Relaxed structures from a DFT study of an O vacancy near the interface of amorphous ZrO2 on amorphous Al2O3

They can include metastable forms and reference structures, such as a clean host or a free molecule. Learned potentials proposed many of the starting structures, and made any amorphous part.

A periodic cell (Al52O157Zr40, charge +2), relaxed in r2SCAN:
249
Lattice="11 0 0 0 11 0 0 0 23.5601" pbc="T T T"
O 0.73 4.502 0.168
Zr 0.029 6.541 0.181
Zr 4.623 2.203 0.42
Zr 1.09 9.453 0.376
O 9.626 3.075 0.538
O 3.823 5.348 0.519
O 7.01 7.203 0.534
O 2.301 0.119 0.575
Zr 8.115 1.778 0.786
O 9.976 8.219 1.018
Zr 7.986 8.88 1.028
Zr 4.439 9.967 1.048
O 8.524 10.901 1.37
O 1.409 7.588 1.51
O 4.329 7.694 1.464
O 7.44 4.937 1.574
O 0.865 1.902 1.706
O 6.255 9.767 1.774
Zr 5.372 5.714 1.922
O 4.311 0.992 1.999
O 4.997 3.618 2.026
O 10.211 5.79 2.124
Zr 0.018 3.778 2.178
O 0.613 9.912 2.352
O 6.9 1.587 2.499
O 3.228 9.78 2.696
Zr 2.058 0.526 2.777
Zr 10.636 8.056 2.986
O 8.494 8.914 3.1
O 1.55 4.186 3.307
Zr 8.334 5.308 3.35
Zr 2.966 7.82 3.261
O 3.905 6.03 3.418
O 6.661 6.64 3.392
Zr 7.371 10.768 3.394
Zr 5.209 2.338 3.577
O 9.51 3.568 3.58
O 9.094 0.716 4.028
O 3.258 1.653 4.053
O 1.23 6.961 4.059
O 6.965 3.898 4.212
O 9.435 6.904 4.387
O 6.061 9.506 4.427
O 1.18 0.433 4.745
O 4.445 3.855 4.732
Zr 2.711 4.877 4.731
Zr 7.492 7.921 4.83
O 10.913 8.964 4.873
O 6.584 1.349 5.039
Zr 8.366 2.47 5
O 3.468 8.317 5.141
Zr 10.262 10.813 5.388
O 8.445 9.682 5.649
O 7.543 5.987 5.743
Zr 0.174 7.143 5.882
Zr 2.529 1.393 5.951
O 1.922 3.325 6.04
Zr 5.887 4.696 6
Zr 4.836 9.371 6.128
O 4.284 0.359 6.244
O 9.995 1.789 6.204
O 1.792 5.888 6.325
O 4.255 5.784 6.65
O 6.501 8.234 6.614
O 7.927 3.52 6.69
O 10.372 5.413 6.671
O 5.029 3.104 7.078
O 1.14 8.2 7.355
Zr 5.838 1.286 7.535
Zr 8.498 5.373 7.508
O 10.141 10.434 7.479
Zr 0.999 4.276 7.626
Zr 7.883 9.507 7.621
O 1.686 0.662 7.673
O 7.838 0.722 7.677
Zr 2.965 6.912 7.848
O 8.963 7.607 7.836
O 3.744 8.777 7.96
O 5.897 10.221 7.971
O 6.438 5.138 8.055
Zr 9.611 1.526 8.222
O 10.358 3.486 8.472
Zr 0.845 9.871 8.486
O 2.722 3.315 8.718
O 1.449 5.799 8.837
O 4.125 0.901 8.931
Zr 4.946 4.175 8.9
O 6.171 2.441 9.238
O 4.117 6.012 9.438
O 8.819 5.577 9.5
O 0.035 0.734 9.586
O 8.508 9.541 9.619
Zr 4.395 9.961 9.597
Zr 2.269 1.584 9.676
Zr 9.437 7.584 9.919
O 0.124 8.76 10.041
O 2.284 10.386 9.981
O 8.93 2.176 10.095
O 5.859 8.471 10.15
O 2.437 7.625 10.272
Zr 9.608 4.005 10.617
O 0.931 3.919 10.676
O 5.794 10.96 10.796
Zr 1.625 5.872 10.934
O 5.442 4.09 11.013
Zr 5.628 1.925 11.102
Zr 4.549 7.216 11.089
O 10.58 6.219 11.2
Zr 7.301 9.687 11.244
O 3.648 1.823 11.335
Zr 10.181 0.87 11.491
O 8.382 7.86 11.59
Zr 1.685 9.137 11.643
O 3.834 9.101 11.604
O 1.302 1.488 11.726
O 8.201 0.422 11.974
O 8.208 4.464 12.087
O 10.226 2.784 12.24
Al 6.474 4.778 12.248
O 3.225 5.985 12.244
O 6.163 6.534 12.225
Al 0.937 3.241 12.319
O 10.972 10.143 12.33
Al 2.758 1.329 12.862
O 6.469 2.222 12.927
O 1.161 7.438 12.877
Al 10.685 6.369 12.99
Al 7.497 7.368 13.141
O 0.688 4.889 13.161
O 6.985 9.133 13.204
O 2.141 10.542 13.379
Al 8.107 1.409 13.531
O 2.226 2.975 13.538
O 4.269 0.722 13.72
O 9.04 6.353 13.715
O 9.826 0.807 13.849
Al 2.805 6.632 13.876
O 6.584 4.649 14.033
Al 0.326 10.742 14.085
Al 8.356 4.597 14.167
O 3.502 8.251 14.222
Al 5.613 1.613 14.386
O 8.654 2.88 14.446
Al 3.617 10.086 14.406
O 7.011 0.539 14.708
O 4.375 5.926 14.682
Al 1.529 4.126 14.848
O 6.754 7.336 14.923
Al 6.865 9.768 14.852
O 0.861 1.249 15.076
Al 10.227 2.174 15.09
Al 4.907 7.606 15.221
Al 5.39 4.666 15.322
O 1.92 5.876 15.258
O 5.193 9.554 15.423
O 10.832 9.666 15.388
O 10.828 3.891 15.461
O 5.195 2.862 15.569
O 8.226 9.215 15.829
O 3.104 10.881 15.92
O 8.407 5.232 15.971
Al 8.191 7.34 16.083
Al 2.188 1.384 16.225
O 2.378 3.238 16.176
O 9.976 7.106 16.351
O 9.627 1.259 16.486
Al 10.222 5.212 16.621
Al 9.315 10.456 16.554
Al 0.05 8.483 16.686
O 4.321 7.405 16.874
Al 2.224 6.274 17.014
O 5.831 4.923 17.071
Al 4.342 10.344 17.177
Al 5.484 2.443 17.342
O 1.615 7.944 17.347
O 5.292 0.768 17.476
O 7.228 2.884 17.542
Al 7.62 4.696 17.523
O 0.681 5.537 17.566
Al 8.501 1.696 17.743
O 7.363 7.162 17.673
O 8.016 0.013 17.798
O 10.339 9.715 17.812
O 2.437 1.569 17.935
Al 2.496 3.412 17.978
Al 5.622 7.648 18.011
O 9.543 4.386 18.106
O 3.155 5.211 18.091
O 5.537 9.373 18.184
O 2.963 10.096 18.379
O 4.359 3.186 18.579
Al 4.863 5.002 18.633
Al 2.132 8.678 18.881
Al 6.883 10.262 18.875
O 1.123 3.572 19.149
Al 0.105 5.079 19.248
O 9.127 2.061 19.32
O 7.593 5.136 19.275
Al 2.641 0.527 19.44
O 5.306 6.599 19.361
Al 8.023 6.97 19.449
Al 10.67 10.386 19.422
O 0.82 0.647 19.744
O 9.756 6.842 19.657
O 7.661 8.856 19.662
Al 8.779 3.835 19.779
O 0.67 8.996 19.843
O 1.099 6.226 20.247
O 3.023 7.919 20.182
O 6.672 0.423 20.269
Al 0.944 2.323 20.393
O 5.299 4.431 20.437
O 2.701 2.014 20.472
Al 3.932 3.22 20.58
Al 0.006 7.569 20.622
O 9.422 10.776 20.574
Al 8.239 1.273 20.697
O 10.216 4.226 20.757
O 3.698 10.644 20.765
O 7.782 3.021 21.026
Al 2.676 6.309 21.033
Al 5.752 6.069 21.13
O 7.281 6.978 21.17
Al 5.241 0.289 21.43
O 2.946 4.53 21.374
Al 7.224 8.716 21.363
Al 3.935 8.906 21.367
O 5.014 2.216 21.6
O 5.634 9.368 21.666
Al 6.337 3.449 21.828
O 4.359 6.936 21.909
O 0.421 2.404 22.117
O 0.096 8.075 22.334
Al 9.488 10.621 22.326
O 8.439 1.017 22.473
O 6.394 5.061 22.546
Al 10.322 3.841 22.565
O 8.36 9.283 22.581
O 2.004 6.386 22.761
O 9.403 5.496 22.966
Al 2.491 4.526 23.138
O 3.13 8.877 23.075
O 0.027 10.945 23.089
O 5.075 0.321 23.221
Al 1.243 1.515 23.501
O 6.548 2.701 23.491
O 2.739 2.751 23.468
Al 7.719 5.697 23.503
Al 3.505 7.073 23.535

A periodic cell (Al52O157Zr40), relaxed in r2SCAN:
249
Lattice="11 0 0 0 11 0 0 0 23.5601" pbc="T T T"
O 0.751 4.5 0.17
Zr 0.047 6.543 0.197
Zr 4.64 2.192 0.439
Zr 1.101 9.458 0.402
O 9.642 3.07 0.544
O 3.839 5.339 0.52
O 7.057 7.217 0.5
O 2.313 0.118 0.57
Zr 8.131 1.774 0.801
O 10.01 8.229 1.022
Zr 8.014 8.886 1.038
Zr 4.46 9.955 1.069
O 8.581 10.898 1.312
O 1.44 7.587 1.493
O 4.357 7.679 1.475
O 7.442 4.942 1.592
O 0.896 1.914 1.71
O 6.284 9.776 1.775
O 4.31 0.976 2.004
O 5.001 3.595 2.03
Zr 5.368 5.689 1.968
O 10.24 5.792 2.119
Zr 0.058 3.793 2.211
O 0.625 9.923 2.352
O 6.898 1.548 2.47
O 3.23 9.764 2.691
Zr 2.085 0.533 2.793
Zr 10.661 8.057 3.01
O 8.509 8.914 3.095
O 1.569 4.195 3.346
Zr 2.992 7.806 3.305
Zr 8.344 5.308 3.391
O 3.92 6.01 3.44
O 6.667 6.643 3.399
Zr 7.394 10.75 3.446
Zr 5.232 2.312 3.601
O 9.538 3.577 3.585
O 9.131 0.72 3.998
O 3.295 1.618 4.083
O 1.242 6.991 4.053
O 6.986 3.871 4.185
O 9.452 6.912 4.363
O 6.07 9.476 4.429
O 1.187 0.456 4.716
O 4.49 3.829 4.737
Zr 2.752 4.843 4.819
Zr 7.522 7.907 4.853
O 10.916 8.963 4.888
O 6.632 1.306 4.989
Zr 8.404 2.458 4.996
O 3.504 8.327 5.156
Zr 10.294 10.82 5.387
O 8.436 9.725 5.595
O 7.623 5.944 5.705
Zr 0.188 7.106 5.923
Zr 2.534 1.365 5.996
Zr 5.95 4.683 6.01
O 1.973 3.304 6.072
O 4.349 0.362 6.235
O 10.034 1.819 6.178
Zr 4.873 9.376 6.171
O 1.826 5.892 6.326
O 10.39 5.388 6.597
O 4.276 5.756 6.614
O 6.566 8.243 6.634
O 7.891 3.485 6.66
O 5.076 3.09 7.074
O 1.167 8.156 7.38
O 10.134 10.414 7.438
O 1.826 0.33 7.588
Zr 5.886 1.298 7.568
Zr 8.578 5.288 7.558
Zr 7.946 9.562 7.608
O 7.901 0.751 7.671
Zr 1.017 4.103 7.774
Zr 2.971 6.881 7.832
O 9.061 7.621 7.826
O 6.476 5.145 8.01
O 3.808 8.736 7.97
O 5.942 10.23 7.994
Zr 9.715 1.641 8.238
O 10.017 3.747 8.456
Zr 0.799 9.824 8.493
O 2.904 3.462 8.784
O 4.121 0.915 8.906
Zr 4.946 4.183 8.902
O 1.454 5.782 8.852
O 6.186 2.451 9.271
O 4.174 6.058 9.415
Zr 2.154 1.61 9.533
O 10.998 0.64 9.56
O 8.678 5.648 9.579
O 8.5 9.538 9.628
Zr 4.359 9.993 9.589
Zr 9.404 7.592 9.926
O 2.255 10.371 9.994
O 8.989 2.172 10.123
O 0.129 8.674 10.096
O 5.844 8.498 10.182
O 2.45 7.619 10.28
O 0.847 3.919 10.616
Zr 9.558 4.06 10.623
O 5.752 10.973 10.822
Zr 1.599 5.885 10.901
O 5.431 4.116 11.022
Zr 5.546 1.943 11.104
Zr 4.53 7.233 11.077
O 10.54 6.186 11.211
Zr 7.273 9.704 11.24
O 3.599 1.89 11.328
Zr 10.158 0.891 11.474
O 8.372 7.897 11.627
O 3.808 9.111 11.631
Zr 1.666 9.153 11.623
O 1.25 1.499 11.686
O 8.18 0.431 11.98
O 8.176 4.482 12.142
O 3.199 5.983 12.235
O 6.139 6.551 12.248
O 10.189 2.807 12.265
Al 0.902 3.241 12.278
Al 6.439 4.799 12.262
O 10.942 10.15 12.332
Al 2.723 1.339 12.807
O 6.438 2.229 12.926
O 1.138 7.436 12.893
Al 10.667 6.369 12.988
Al 7.474 7.392 13.141
O 0.672 4.884 13.152
O 6.937 9.15 13.211
O 2.109 10.563 13.372
Al 8.075 1.42 13.522
O 2.178 2.964 13.52
O 4.237 0.732 13.703
O 9.025 6.372 13.738
O 9.79 0.809 13.86
Al 2.758 6.647 13.852
Al 8.328 4.598 14.145
O 6.55 4.655 14.051
Al 0.296 10.749 14.07
O 3.47 8.259 14.236
Al 5.581 1.621 14.371
Al 3.587 10.1 14.383
O 8.615 2.883 14.465
O 6.979 0.552 14.715
O 4.337 5.931 14.69
Al 1.497 4.125 14.815
O 6.728 7.344 14.931
Al 6.841 9.781 14.853
O 0.829 1.25 15.079
Al 10.199 2.178 15.078
O 1.887 5.878 15.249
Al 4.878 7.609 15.215
Al 5.354 4.67 15.325
O 5.169 9.565 15.433
O 10.816 9.674 15.39
O 10.805 3.895 15.456
O 5.164 2.861 15.574
O 8.211 9.221 15.822
O 3.088 10.887 15.911
O 8.391 5.24 15.973
Al 8.178 7.336 16.068
Al 2.169 1.389 16.206
O 2.352 3.244 16.161
O 9.963 7.112 16.362
O 9.614 1.265 16.486
Al 9.307 10.461 16.542
Al 10.205 5.211 16.616
Al 0.037 8.489 16.686
O 4.309 7.415 16.876
Al 2.2 6.268 16.998
O 5.817 4.927 17.07
Al 4.338 10.335 17.156
Al 5.467 2.437 17.337
O 1.601 7.941 17.346
O 5.27 0.765 17.486
O 7.211 2.881 17.542
Al 7.605 4.692 17.516
O 0.665 5.534 17.566
Al 8.488 1.697 17.738
O 7.358 7.17 17.67
O 8.001 0.015 17.788
O 10.327 9.724 17.813
O 2.427 1.57 17.919
Al 2.483 3.411 17.964
Al 5.616 7.647 18.006
O 9.535 4.374 18.099
O 3.143 5.21 18.07
O 5.536 9.372 18.184
O 2.959 10.089 18.369
O 4.347 3.189 18.572
Al 4.848 5.003 18.629
Al 2.131 8.671 18.88
Al 6.882 10.258 18.876
O 1.119 3.57 19.147
O 9.128 2.055 19.31
Al 0.099 5.079 19.251
O 7.593 5.14 19.264
Al 2.646 0.525 19.426
O 5.292 6.597 19.353
Al 8.03 6.973 19.436
Al 10.668 10.386 19.427
O 9.764 6.829 19.649
O 0.825 0.643 19.739
O 7.683 8.864 19.656
Al 8.776 3.833 19.772
O 0.664 8.989 19.834
O 1.107 6.222 20.243
O 3.021 7.922 20.188
O 6.675 0.422 20.265
Al 0.95 2.32 20.394
O 5.295 4.432 20.43
O 2.707 2.011 20.457
Al 3.935 3.217 20.581
Al 0.009 7.561 20.626
O 9.431 10.783 20.584
Al 8.242 1.272 20.693
O 10.212 4.219 20.756
O 3.701 10.642 20.757
O 7.764 3.016 20.995
Al 2.682 6.309 21.044
Al 5.762 6.065 21.126
O 7.281 6.983 21.139
Al 5.244 0.285 21.431
O 2.947 4.525 21.37
Al 7.24 8.716 21.361
Al 3.942 8.903 21.375
O 5.02 2.212 21.592
O 5.644 9.365 21.641
Al 6.343 3.443 21.834
O 4.368 6.929 21.908
O 0.438 2.409 22.117
O 0.1 8.06 22.328
Al 9.488 10.639 22.349
O 8.446 1.041 22.463
O 6.425 5.06 22.53
Al 10.335 3.842 22.582
O 8.372 9.288 22.57
O 2.021 6.384 22.761
O 9.415 5.488 22.97
Al 2.507 4.521 23.143
O 3.158 8.871 23.081
O 0.045 10.948 23.079
O 5.084 0.308 23.22
Al 1.256 1.513 23.51
O 2.761 2.746 23.461
O 6.556 2.696 23.486
Al 7.734 5.685 23.528
Al 3.519 7.069 23.552

A periodic cell (Al52O157Zr40, charge +1, net moment 1 μB), relaxed in r2SCAN:
249
Lattice="11 0 0 0 11 0 0 0 23.5601" pbc="T T T"
O 0.723 4.504 0.142
Zr 0.017 6.548 0.174
Zr 4.612 2.203 0.42
Zr 1.086 9.468 0.361
O 2.318 0.135 0.536
O 9.614 3.077 0.517
O 3.805 5.359 0.519
O 7.035 7.233 0.509
Zr 8.106 1.786 0.79
O 10.001 8.208 1.038
Zr 4.438 9.966 1.05
Zr 8.026 8.878 1.066
O 8.527 10.916 1.357
O 1.437 7.588 1.481
O 4.332 7.704 1.465
O 7.433 4.958 1.573
O 0.849 1.896 1.659
O 6.258 9.779 1.768
Zr 5.343 5.729 1.947
O 4.321 1.004 1.995
O 4.985 3.63 2.018
O 10.227 5.75 2.107
Zr 0.002 3.762 2.155
O 0.601 9.988 2.269
O 6.912 1.619 2.521
Zr 2.047 0.54 2.749
O 3.212 9.809 2.682
Zr 10.797 8.034 3.001
O 8.455 8.965 3.134
O 1.567 4.095 3.261
Zr 8.351 5.329 3.339
Zr 2.924 7.853 3.28
O 3.88 6.022 3.411
O 6.662 6.652 3.397
Zr 7.343 10.772 3.388
Zr 5.202 2.374 3.586
O 9.501 3.561 3.571
O 9.063 0.698 4.06
O 3.281 1.637 4.059
O 1.252 6.756 4.107
O 6.967 3.92 4.217
O 9.442 6.912 4.384
O 6.058 9.538 4.457
O 1.163 0.456 4.72
O 4.426 3.89 4.73
Zr 2.646 4.904 4.679
Zr 7.507 7.933 4.832
O 0.003 8.957 4.889
Zr 8.363 2.476 5.002
O 6.558 1.388 5.085
O 3.437 8.355 5.168
Zr 10.266 10.786 5.387
O 8.483 9.636 5.696
O 7.541 6.002 5.761
Zr 2.514 1.398 5.931
Zr 0.189 7.099 5.86
O 1.901 3.321 6.021
Zr 5.871 4.723 5.993
Zr 4.822 9.378 6.144
O 10.005 1.777 6.201
O 4.276 0.369 6.275
O 1.821 5.862 6.382
O 6.491 8.246 6.624
O 7.938 3.515 6.7
O 10.373 5.391 6.683
O 4.294 5.827 6.708
O 5.03 3.124 7.074
O 1.135 8.173 7.371
Zr 5.856 1.301 7.495
Zr 8.497 5.375 7.51
O 10.173 10.434 7.486
Zr 1.017 4.265 7.63
Zr 7.872 9.494 7.639
O 1.714 0.653 7.68
O 7.849 0.71 7.663
Zr 2.956 6.915 7.873
O 8.934 7.597 7.878
O 3.723 8.798 7.988
O 5.894 10.241 7.995
O 6.456 5.142 8.072
Zr 9.626 1.512 8.21
O 10.381 3.461 8.488
Zr 0.877 9.857 8.473
O 2.715 3.311 8.714
Zr 4.957 4.19 8.889
O 1.447 5.785 8.865
O 4.148 0.93 8.984
O 6.19 2.448 9.217
O 8.843 5.561 9.509
O 4.109 6.008 9.468
O 0.054 0.735 9.588
O 8.521 9.55 9.634
Zr 4.402 9.975 9.606
Zr 2.265 1.586 9.681
Zr 9.451 7.581 9.926
O 0.132 8.769 10.043
O 2.295 10.39 9.998
O 8.933 2.158 10.093
O 5.862 8.472 10.155
O 2.43 7.62 10.29
Zr 9.618 3.982 10.604
O 0.938 3.899 10.691
O 5.788 10.949 10.848
Zr 1.635 5.854 10.941
O 5.447 4.089 11.002
Zr 5.606 1.922 11.061
Zr 4.549 7.219 11.1
O 10.598 6.221 11.209
Zr 7.308 9.68 11.249
O 3.631 1.845 11.353
Zr 10.187 0.854 11.482
O 8.386 7.853 11.595
Zr 1.683 9.132 11.641
O 3.833 9.095 11.62
O 1.292 1.473 11.745
O 8.215 0.407 11.977
O 8.216 4.46 12.091
O 10.218 2.768 12.242
Al 6.48 4.769 12.235
O 6.168 6.527 12.224
Al 0.927 3.226 12.332
O 3.232 5.982 12.258
O 10.965 10.127 12.34
Al 2.752 1.325 12.87
O 6.464 2.212 12.897
O 1.168 7.434 12.904
Al 10.691 6.366 12.994
Al 7.499 7.361 13.142
O 0.682 4.878 13.171
O 6.988 9.124 13.211
O 2.136 10.537 13.385
Al 8.107 1.409 13.515
O 2.218 2.968 13.55
O 4.259 0.721 13.732
O 9.044 6.351 13.717
O 9.822 0.8 13.858
Al 2.797 6.637 13.88
O 6.583 4.646 14.023
Al 8.356 4.592 14.149
Al 0.322 10.737 14.086
O 3.502 8.251 14.232
Al 5.613 1.621 14.365
O 8.648 2.876 14.443
Al 3.612 10.083 14.408
O 7.008 0.546 14.697
O 4.371 5.931 14.691
Al 6.864 9.778 14.848
Al 1.525 4.121 14.85
O 6.752 7.325 14.925
O 0.855 1.242 15.083
Al 10.22 2.167 15.091
Al 4.909 7.608 15.225
Al 5.393 4.672 15.313
O 1.917 5.87 15.262
O 5.196 9.556 15.424
O 10.827 9.664 15.393
O 5.195 2.871 15.55
O 10.824 3.883 15.464
O 8.221 9.217 15.826
O 3.089 10.864 15.923
O 8.402 5.229 15.964
Al 8.185 7.34 16.082
Al 2.187 1.376 16.226
O 2.376 3.232 16.178
O 9.97 7.105 16.351
O 9.62 1.257 16.489
Al 10.212 5.207 16.615
Al 9.312 10.454 16.552
Al 0.044 8.48 16.69
O 4.327 7.421 16.88
Al 2.21 6.268 17.015
O 5.83 4.923 17.065
Al 4.345 10.34 17.172
Al 5.476 2.45 17.322
O 1.61 7.941 17.346
O 5.274 0.779 17.437
O 7.221 2.878 17.531
Al 7.619 4.686 17.513
O 0.67 5.534 17.561
Al 8.491 1.691 17.743
O 7.362 7.175 17.674
O 8.01 0.007 17.798
O 10.332 9.713 17.815
O 2.436 1.565 17.935
Al 2.498 3.407 17.977
Al 5.624 7.66 18.018
O 9.534 4.377 18.095
O 3.153 5.213 18.085
O 5.547 9.386 18.193
O 2.967 10.092 18.378
O 4.358 3.189 18.569
Al 4.863 5.006 18.63
Al 2.133 8.676 18.879
Al 6.903 10.248 18.897
O 1.118 3.571 19.139
Al 0.098 5.081 19.245
O 9.119 2.064 19.316
O 7.588 5.135 19.261
Al 2.646 0.522 19.44
O 5.305 6.603 19.36
Al 8.021 6.965 19.449
Al 10.667 10.384 19.425
O 9.757 6.832 19.637
O 0.822 0.643 19.738
O 7.675 8.848 19.681
Al 8.773 3.839 19.773
O 0.667 8.993 19.835
O 1.103 6.23 20.228
O 3.026 7.923 20.178
O 6.672 0.43 20.262
Al 0.945 2.321 20.381
O 5.297 4.435 20.43
O 2.702 2.017 20.462
Al 3.932 3.223 20.58
Al -0.001 7.564 20.611
O 9.415 10.783 20.568
Al 8.234 1.28 20.698
O 10.208 4.24 20.743
O 3.701 10.645 20.761
O 7.777 3.03 21.022
Al 2.674 6.316 21.032
Al 5.744 6.07 21.135
O 7.281 6.966 21.166
Al 5.245 0.288 21.43
O 2.945 4.536 21.363
Al 7.234 8.702 21.389
Al 3.941 8.903 21.37
O 5.017 2.217 21.589
O 5.641 9.367 21.648
Al 6.335 3.451 21.833
O 4.354 6.94 21.91
O 0.414 2.414 22.093
O 0.065 8.069 22.314
Al 9.48 10.63 22.325
O 8.429 1.025 22.468
O 6.385 5.064 22.546
Al 10.317 3.851 22.554
O 8.368 9.287 22.593
O 1.996 6.395 22.745
O 9.39 5.496 22.953
O 0.036 10.958 23.041
Al 2.485 4.534 23.131
O 3.139 8.881 23.066
O 5.083 0.321 23.216
O 2.738 2.76 23.445
Al 1.242 1.512 23.47
O 6.538 2.703 23.492
Al 7.71 5.708 23.504
Al 3.486 7.084 23.547

A periodic cell (Al52O157Zr40, charge +2), relaxed in r2SCAN:
249
Lattice="11 0 0 0 11 0 0 0 23.5601" pbc="T T T"
O 0.723 4.526 0.139
Zr 0.036 6.56 0.199
Zr 1.128 9.49 0.346
Zr 4.617 2.256 0.449
O 2.326 0.165 0.522
O 9.61 3.106 0.531
O 3.857 5.372 0.515
O 6.998 7.198 0.535
Zr 8.111 1.816 0.806
O 9.941 8.211 1.025
Zr 7.966 8.87 1.028
Zr 4.447 10.006 1.039
O 8.524 10.936 1.403
O 1.399 7.635 1.502
O 4.344 7.735 1.452
O 7.461 4.954 1.596
O 0.852 1.936 1.65
O 6.258 9.772 1.78
Zr 5.409 5.752 1.93
O 4.327 1.047 2.013
O 5.006 3.651 2.062
O 10.211 5.789 2.118
Zr 0.005 3.788 2.171
O 0.609 9.961 2.296
O 6.965 1.64 2.622
O 3.203 9.823 2.643
Zr 2.042 0.597 2.76
Zr 10.668 8.146 2.966
O 1.653 4.283 3.068
O 8.52 8.961 3.102
Zr 2.995 7.874 3.239
Zr 8.364 5.363 3.375
O 3.973 6.1 3.417
O 6.713 6.71 3.383
Zr 7.453 10.783 3.362
Zr 5.187 2.361 3.63
O 9.533 3.597 3.631
O 1.267 6.981 4.024
O 3.307 1.568 4.145
O 6.991 3.974 4.234
O 9.023 0.716 4.296
O 9.483 6.987 4.376
O 0.986 0.751 4.492
O 6.14 9.669 4.502
Zr 2.684 4.918 4.613
O 4.43 3.888 4.771
Zr 7.531 7.982 4.877
O 0.048 9.041 4.863
Zr 8.363 2.531 5.075
O 3.492 8.452 5.084
O 6.436 1.6 5.272
Zr 10.424 10.836 5.553
O 1.761 3.386 5.693
O 7.585 6.04 5.737
O 8.615 9.554 5.734
Zr 0.194 7.158 5.826
Zr 2.368 1.43 5.986
Zr 5.887 4.785 5.979
Zr 4.808 9.463 6.16
O 10.099 1.972 6.323
O 1.786 5.867 6.261
O 4.184 0.447 6.391
O 10.33 5.386 6.482
O 4.314 5.971 6.565
O 6.499 8.33 6.643
O 7.825 3.574 6.747
O 1.348 10.9 6.843
O 4.924 3.317 7.258
Zr 5.83 1.423 7.443
Zr 0.827 4.155 7.36
O 1.099 8.044 7.439
Zr 8.567 5.41 7.526
O 7.84 0.789 7.57
Zr 7.888 9.576 7.637
O 9.995 10.459 7.641
Zr 2.958 6.857 7.814
O 9.036 7.575 7.851
O 1.84 2.43 8.034
O 6.518 5.38 8.021
O 3.78 8.752 7.971
O 5.882 10.365 7.993
Zr 9.574 1.589 8.254
Zr 0.793 9.807 8.438
O 10.113 3.701 8.531
O 1.621 5.423 8.728
Zr 5.277 4.321 8.985
O 4.125 1.092 9.069
O 6.306 2.497 9.246
O 0.115 0.815 9.548
O 4.133 5.97 9.461
O 8.605 5.656 9.564
O 8.483 9.48 9.637
Zr 4.399 10.038 9.551
O 2.248 10.418 9.835
Zr 2.24 1.615 9.853
Zr 9.419 7.558 9.92
O 8.868 2.076 10.136
O 0.11 8.676 10.078
O 2.394 7.524 10.179
O 5.856 8.501 10.153
Zr 9.313 4.016 10.595
O 1.894 3.64 10.695
Zr 1.771 5.699 10.803
O 5.824 10.941 10.809
Zr 5.604 1.897 11.066
O 5.382 4.053 11.092
O 10.657 5.917 11.072
Zr 4.532 7.266 11.056
Zr 7.316 9.671 11.274
Zr 10.217 0.915 11.472
O 3.681 1.673 11.487
O 3.739 9.12 11.494
O 8.44 7.838 11.645
Zr 1.609 9.05 11.603
O 1.303 1.381 11.861
O 10.441 2.972 11.938
O 8.248 0.376 12.005
O 8.039 4.377 12.077
O 3.274 6.026 12.218
O 6.142 6.535 12.238
Al 1.17 3.209 12.278
Al 6.343 4.774 12.347
O 10.963 10.136 12.292
O 1.101 7.412 12.823
O 6.438 2.137 12.928
Al 10.739 6.217 12.874
Al 2.784 1.209 12.977
O 0.885 4.841 13.091
Al 7.515 7.332 13.138
O 6.971 9.096 13.221
O 2.129 10.453 13.444
Al 8.102 1.385 13.522
O 2.303 2.879 13.626
O 9.095 6.205 13.636
O 9.923 0.923 13.737
O 4.285 0.606 13.826
Al 2.809 6.576 13.856
O 6.558 4.593 14.1
Al 0.339 10.732 14.059
Al 8.334 4.582 14.21
O 3.525 8.189 14.203
Al 5.618 1.553 14.407
O 8.691 2.876 14.377
Al 3.606 10.006 14.477
O 7.05 0.509 14.734
O 4.374 5.857 14.681
Al 1.58 4.088 14.857
O 6.79 7.275 14.915
Al 6.854 9.741 14.863
O 0.866 1.207 15.129
Al 10.261 2.182 15.078
Al 4.923 7.541 15.212
O 1.93 5.854 15.261
O 10.853 3.898 15.426
Al 5.356 4.597 15.377
O 10.772 9.677 15.361
O 5.199 9.485 15.453
O 5.194 2.788 15.616
O 8.201 9.198 15.86
O 8.415 5.213 15.98
O 3.099 10.829 15.983
Al 8.185 7.341 16.114
O 2.385 3.213 16.212
Al 2.195 1.352 16.265
O 9.968 7.108 16.344
O 9.588 1.261 16.436
Al 10.236 5.214 16.612
Al 9.299 10.451 16.556
Al 0.045 8.492 16.665
O 4.308 7.348 16.862
Al 2.244 6.274 17.014
O 5.83 4.903 17.093
Al 4.324 10.32 17.242
O 1.612 7.952 17.335
Al 5.493 2.393 17.392
Al 7.624 4.688 17.536
O 5.329 0.712 17.569
O 7.231 2.871 17.558
O 0.687 5.547 17.564
Al 8.516 1.697 17.746
O 7.346 7.146 17.682
O 8.026 0.016 17.809
O 10.354 9.732 17.801
O 2.466 1.554 17.968
Al 2.509 3.399 18.003
Al 5.6 7.616 18.012
O 9.547 4.383 18.097
O 3.158 5.193 18.1
O 5.511 9.332 18.213
O 2.946 10.087 18.428
O 4.369 3.167 18.603
Al 4.864 4.98 18.657
Al 2.102 8.669 18.892
Al 6.845 10.288 18.862
O 1.117 3.57 19.144
Al 0.11 5.087 19.246
O 9.142 2.062 19.324
O 7.599 5.137 19.283
O 5.292 6.583 19.368
Al 10.658 10.39 19.428
Al 2.638 0.525 19.483
Al 8.019 6.984 19.454
O 7.656 8.882 19.649
O 9.751 6.85 19.651
O 0.813 0.649 19.754
Al 8.785 3.839 19.783
O 0.646 8.995 19.85
O 1.098 6.238 20.25
O 3.017 7.933 20.189
O 6.672 0.437 20.279
Al 0.928 2.33 20.393
O 2.686 2.027 20.5
O 5.301 4.431 20.454
Al 3.923 3.228 20.617
Al 10.99 7.569 20.636
O 9.416 10.784 20.588
Al 8.243 1.276 20.708
O 10.219 4.245 20.749
O 3.709 10.666 20.786
O 7.788 3.022 21.029
Al 2.676 6.327 21.041
Al 5.761 6.076 21.136
O 7.275 7.006 21.159
O 2.945 4.554 21.381
Al 7.226 8.745 21.351
Al 3.947 8.92 21.364
Al 5.253 0.311 21.456
O 5.02 2.231 21.619
O 5.64 9.392 21.682
Al 6.346 3.459 21.835
O 4.374 6.957 21.903
O 0.404 2.421 22.108
O 0.092 8.086 22.34
Al 9.484 10.635 22.342
O 8.434 1.031 22.495
O 6.422 5.072 22.541
Al 10.326 3.871 22.56
O 8.347 9.301 22.594
O 2.022 6.416 22.774
O 9.407 5.522 22.956
O 3.149 8.9 23.066
O 0.033 10.957 23.07
O 5.113 0.367 23.245
Al 2.496 4.563 23.153
Al 1.257 1.546 23.472
O 6.551 2.732 23.517
O 2.745 2.79 23.459
Al 7.736 5.695 23.522
Al 3.536 7.096 23.529
